Relaxed surfaces of AuO2Mg2Cl (R-3m)

Miller indices refer to the conventional cell with roughly a = 3.3 Å, c = 27.1 Å. A slab's termination, or an adsorbate's site, needn't be the most stable one. Unless it was free, the lattice is the bulk crystal's, which may come from another functional.

A (0001) slab (4 Au, 4 Cl, 8 Mg and 8 O atoms), relaxed in r2SCAN:
24
Lattice="3.3127 0 0 0 5.7377 0 0 0 32.6317" pbc="T T F"
Cl 0 0.348 7.349
Mg 1.656 4.956 8.969
Mg 0 1.883 9.316
O 0 3.853 9.479
O 1.656 1.01 9.839
Au 0 3.89 11.578
Au 1.656 0.998 11.863
O 0 3.894 13.662
O 1.656 1.015 13.9
Mg 1.656 2.963 14.237
Mg 0 0.027 14.394
Cl 1.656 4.75 16.23
Cl 0 1.944 16.402
Mg 1.656 0.929 18.238
Mg 0 3.731 18.395
O 0 5.679 18.732
O 1.656 2.8 18.969
Au 0 5.696 20.769
Au 1.656 2.804 21.054
O 0 5.684 22.793
O 1.656 2.841 23.152
Mg 1.656 4.811 23.316
Mg 0 1.738 23.663
Cl 1.656 0.608 25.283

A (0001) slab (2 Au, 2 Cl, 4 Mg and 4 O atoms), relaxed in r2SCAN with the first 6 atoms held:
12
Lattice="3.3127 0 0 -1.6563 2.8688 0 0 0 30.6499" pbc="T T F"
Au 1.656 0.956 11.738
O 1.656 0.956 13.796
Mg 0 0 14.334
Cl 0 1.913 16.316
Mg 1.656 0.956 18.298
O 0 0 18.836
Cl 0 0 7.275
Mg 0 1.913 8.932
O 1.656 0.956 9.755
Au 0 0 20.969
Mg 0 1.913 23.237
O 0 0 23.351
